Relaxed point defects in Cu3K3S7W2 (P21)

Each is one defect in a periodic cell, named by the atoms that it adds and removes. Nearby atoms may have rearranged, and its site needn't be the most stable one. Unless it was free, the lattice is the bulk crystal's, which may come from another functional.

One Cu vacancy (Cu47K48S112W32, net moment 0.9 μB), relaxed in r2SCAN:
239
Lattice="0.2172 6.3558 -10.9097 0.2172 -6.3558 -10.9097 -44.371 0 -0.0231" pbc="T T T"
Cu -36.144 0.015 -21.712
S -26.629 0.247 -20.984
S -23.495 0.244 -20.92
W -18.506 0.246 -20.84
K -8.965 -0.267 -20.648
K -43.001 -0.264 -20.486
K -32.532 -0.013 -20.196
Cu -12.553 0.016 -19.339
Cu -2.201 -0.004 -19.161
Cu -36.211 0.02 -19.001
S -26.674 -1.347 -18.256
S -26.681 1.835 -18.258
S -23.548 -1.346 -18.198
S -23.541 1.833 -18.198
W -18.557 -1.338 -18.106
W -18.561 1.832 -18.103
S -13.434 -1.394 -17.997
S -8.238 -1.764 -17.906
K -5.765 0.26 -17.859
S -3.074 -1.421 -17.813
S -42.271 -1.761 -17.743
S -37.081 -1.412 -17.666
K -39.787 0.264 -17.706
S -32.02 -1.744 -17.629
K -29.588 0.22 -17.259
W -25.123 0.249 -17.322
S -20.147 0.246 -17.233
S -17.006 0.246 -17.17
Cu -12.606 0.015 -16.621
Cu -41.456 -3.179 -16.359
Cu -2.254 -0.002 -16.434
Cu -31.094 -3.151 -16.312
Cu -36.309 0.018 -16.268
Cu -31.184 3.245 -15.962
S -26.735 -2.935 -15.53
S -23.592 -2.937 -15.468
S -26.723 0.243 -15.525
S -23.598 0.246 -15.467
S -26.737 3.42 -15.529
S -23.597 3.421 -15.466
W -18.619 -2.929 -15.38
W -18.615 0.246 -15.385
W -18.619 3.427 -15.38
K -14.112 -2.871 -15.283
K -14.112 3.484 -15.283
K -9.074 -0.267 -15.193
S -11.755 1.414 -15.236
K -3.907 -2.916 -15.1
S -1.435 1.417 -15.055
S -6.598 1.757 -15.146
K -3.907 3.441 -15.104
K -37.952 -2.907 -14.966
K -43.115 -0.265 -15.038
S -40.652 1.767 -14.996
K -32.854 -0.216 -14.875
S -35.538 1.452 -14.872
K -37.975 3.476 -14.913
W -25.177 -1.352 -14.596
S -30.339 1.821 -14.617
W -25.185 1.837 -14.591
S -20.199 -1.34 -14.503
S -20.197 1.835 -14.504
S -17.068 -1.338 -14.441
S -17.07 1.834 -14.441
Cu -12.661 0.016 -13.885
Cu -7.473 -3.181 -13.798
Cu -31.221 -3.053 -13.764
Cu -7.473 3.174 -13.799
Cu -2.309 0.001 -13.707
Cu -41.518 -3.178 -13.633
Cu -41.518 3.184 -13.645
Cu -36.401 0.015 -13.541
Cu -31.118 3.32 -13.311
S -26.781 -4.52 -12.805
S -26.778 -1.349 -12.804
S -26.786 1.835 -12.803
S -26.789 5.011 -12.803
S -23.655 -4.524 -12.742
S -23.653 -1.347 -12.739
W -18.666 -1.338 -12.651
S -23.654 1.836 -12.739
S -23.657 5.009 -12.739
W -18.666 5.018 -12.651
W -18.67 -4.524 -12.649
W -18.67 1.832 -12.649
K -11.046 -3.427 -12.495
S -8.346 -1.764 -12.451
S -13.543 -1.394 -12.543
K -11.046 2.929 -12.495
S -8.347 4.592 -12.452
S -13.543 4.962 -12.543
S -3.184 -1.415 -12.358
K -5.875 0.262 -12.404
S -3.182 4.935 -12.362
K -0.712 -3.443 -12.309
S -32.111 -1.859 -12.292
S -42.4 -1.758 -12.292
K -39.934 0.274 -12.254
K -0.702 2.918 -12.315
S -42.379 4.604 -12.291
K -34.782 -3.409 -12.202
S -37.279 -1.421 -12.216
S -37.165 4.93 -12.169
K -34.615 2.945 -12.118
K -29.792 0.166 -12.021
S -31.936 4.797 -11.984
W -25.234 -2.936 -11.857
W -25.233 0.246 -11.865
W -25.242 3.422 -11.861
K -29.911 -5.36 -11.816
S -20.252 -2.929 -11.778
S -20.256 0.246 -11.778
S -20.252 3.426 -11.778
S -17.123 -2.93 -11.716
S -17.114 0.246 -11.715
S -17.122 3.426 -11.716
Cu -12.714 0.015 -11.166
Cu -7.527 -3.182 -11.071
Cu -7.527 3.175 -11.071
Cu -2.359 0.001 -10.98
Cu -41.578 -3.175 -10.912
Cu -41.548 3.192 -10.912
Cu -36.391 -0.04 -10.839
Cu -31.208 3.258 -10.672
S -26.849 -2.938 -10.074
S -26.84 0.243 -10.075
S -26.849 3.421 -10.076
S -23.705 -2.938 -10.009
S -23.71 0.245 -10.011
S -23.71 3.422 -10.013
W -18.727 -2.929 -9.925
W -18.724 0.246 -9.931
W -18.727 3.427 -9.925
S -11.864 -4.942 -9.781
K -14.22 -2.871 -9.828
S -11.864 1.414 -9.781
K -14.22 3.484 -9.828
S -6.706 -4.599 -9.69
K -9.182 -0.266 -9.738
S -6.706 1.758 -9.691
S -1.544 -4.943 -9.599
K -4.015 -2.915 -9.647
K -43.205 -0.245 -9.583
S -1.535 1.417 -9.6
K -4.012 3.436 -9.647
S -40.756 -4.591 -9.531
K -38.065 -2.914 -9.496
K -32.848 -0.582 -9.494
S -35.482 1.317 -9.459
S -40.718 1.78 -9.533
K -37.965 3.38 -9.489
S -35.565 -4.9 -9.43
S -30.528 1.706 -9.365
W -25.298 -4.52 -9.135
W -25.293 -1.351 -9.142
W -25.297 1.836 -9.139
W -25.296 5.009 -9.141
S -20.306 -4.521 -9.049
S -17.178 -4.522 -8.987
S -20.307 -1.34 -9.048
S -17.177 -1.338 -8.986
S -20.306 1.835 -9.049
S -17.178 1.834 -8.987
S -20.307 5.016 -9.048
S -17.177 5.018 -8.986
S -30.211 -4.48 -8.912
Cu -12.77 0.016 -8.43
Cu -7.581 -3.182 -8.344
Cu -2.413 0.001 -8.254
Cu -7.581 3.175 -8.344
Cu -41.633 -3.172 -8.187
Cu -41.602 3.188 -8.183
Cu -36.44 -0.043 -8.11
Cu -31.353 3.168 -8.041
Cu -31.179 -3.187 -7.596
S -26.889 -1.351 -7.348
S -23.765 -1.348 -7.287
S -26.893 1.836 -7.347
S -23.763 1.834 -7.288
W -18.774 -1.338 -7.196
W -18.778 1.832 -7.194
S -13.651 -1.394 -7.088
K -11.155 -3.427 -7.04
S -8.455 -1.764 -6.997
K -11.155 2.929 -7.04
K -0.822 -3.441 -6.86
S -3.293 -1.414 -6.908
K -5.984 0.263 -6.949
K -0.812 2.914 -6.856
S -42.512 -1.753 -6.843
S -37.381 -1.413 -6.755
K -40.043 0.272 -6.789
K -29.835 0.226 -6.658
K -34.846 2.858 -6.732
K -34.914 -3.414 -6.646
S -32.269 -1.728 -6.454
W -25.345 -2.941 -6.406
W -25.342 0.245 -6.41
W -25.344 3.42 -6.404
S -20.361 -2.929 -6.323
S -17.231 -2.93 -6.261
S -20.365 0.246 -6.323
S -17.223 0.246 -6.26
S -20.361 3.426 -6.324
S -17.231 3.426 -6.261
Cu -12.823 0.015 -5.711
Cu -7.636 -3.182 -5.617
Cu -7.636 3.174 -5.615
Cu -41.689 -3.171 -5.465
Cu -2.472 0.001 -5.526
Cu -36.54 -0.007 -5.377
S -26.948 0.244 -4.62
S -23.817 0.244 -4.557
W -18.832 0.246 -4.476
K -9.291 -0.267 -4.283
S -11.973 1.414 -4.326
S -6.815 1.757 -4.235
K -43.328 -0.259 -4.12
S -1.651 1.416 -4.144
S -40.856 1.76 -4.066
S -35.717 1.41 -4.001
S -30.402 1.844 -4.034
K -32.944 -0.114 -3.827
W -25.401 -1.348 -3.684
W -25.403 1.836 -3.687
S -20.416 -1.34 -3.593
S -20.414 1.835 -3.594
S -17.285 -1.338 -3.532
S -17.287 1.834 -3.532
Cu -12.879 0.016 -2.975
Cu -2.526 -0.002 -2.798
Cu -36.55 -0.007 -2.631
K -6.091 0.26 -1.494
K -40.098 0.258 -1.318
W -25.453 0.243 -0.955
S -20.473 0.246 -0.868
S -17.332 0.246 -0.805
Cu -12.932 0.015 -0.256
Cu -2.581 -0.004 -0.071
